Relaxed structures: Cu2ZnGeS4

The Cu and Zn atoms of Cu2ZnGeS4 were arranged in different patterns on the sites that they share. All patterns used one cell of 16 atoms with 6 of these sites, and the atoms and the lattice relaxed.

Cu2ZnGeS4 (I-4), relaxed in PBEsol (VASP):
{"group": "I-4", "cell": {"a": 5.271, "c": 10.481}, "sites": [["Cu", "2a", 0, 0, 0], ["Cu", "2d", 0, 0.5, 0.75], ["Ge", "2c", 0, 0.5, 0.25], ["S", "8g", 0.2439, 0.2467, 0.1265], ["Zn", "2b", 0, 0, 0.5]]}

Cu2ZnGeS4 (I-42m), relaxed in PBEsol (VASP):
{"group": "I-42m", "cell": {"a": 5.257, "c": 10.536}, "sites": [["Cu", "4d", 0, 0.5, 0.25], ["Ge", "2b", 0, 0, 0.5], ["S", "8i", 0.2436, 0.2436, 0.3715], ["Zn", "2a", 0, 0, 0]]}

Cu2ZnGeS4 (Aem2), relaxed in PBEsol (VASP):
{"group": "Aem2", "cell": {"a": 7.456, "b": 7.463, "c": 10.481}, "sites": [["Cu", "4a", 0, 0, 0.491], ["Cu", "4c", 0.2452, 0.25, 0.745], ["Ge", "4c", 0.2419, 0.25, 0.2452], ["S", "4c", 0.0019, 0.25, 0.3711], ["S", "4c", 0.4997, 0.25, 0.3666], ["S", "8d", 0.2427, 0.0012, 0.1215], ["Zn", "4b", 0.5, 0, 0.0002]]}

Cu2ZnGeS4 (Ama2), relaxed in PBEsol (VASP):
{"group": "Ama2", "cell": {"a": 7.462, "b": 7.452, "c": 10.482}, "sites": [["Cu", "4a", 0, 0, 0.9982], ["Cu", "4b", 0.25, 0.2554, 0.7459], ["Ge", "4b", 0.25, 0.2368, 0.2451], ["S", "4b", 0.25, 0.497, 0.1261], ["S", "4b", 0.25, 0.499, 0.6172], ["S", "8c", 0.0016, 0.2568, 0.369], ["Zn", "4a", 0, 0, 0.4917]]}
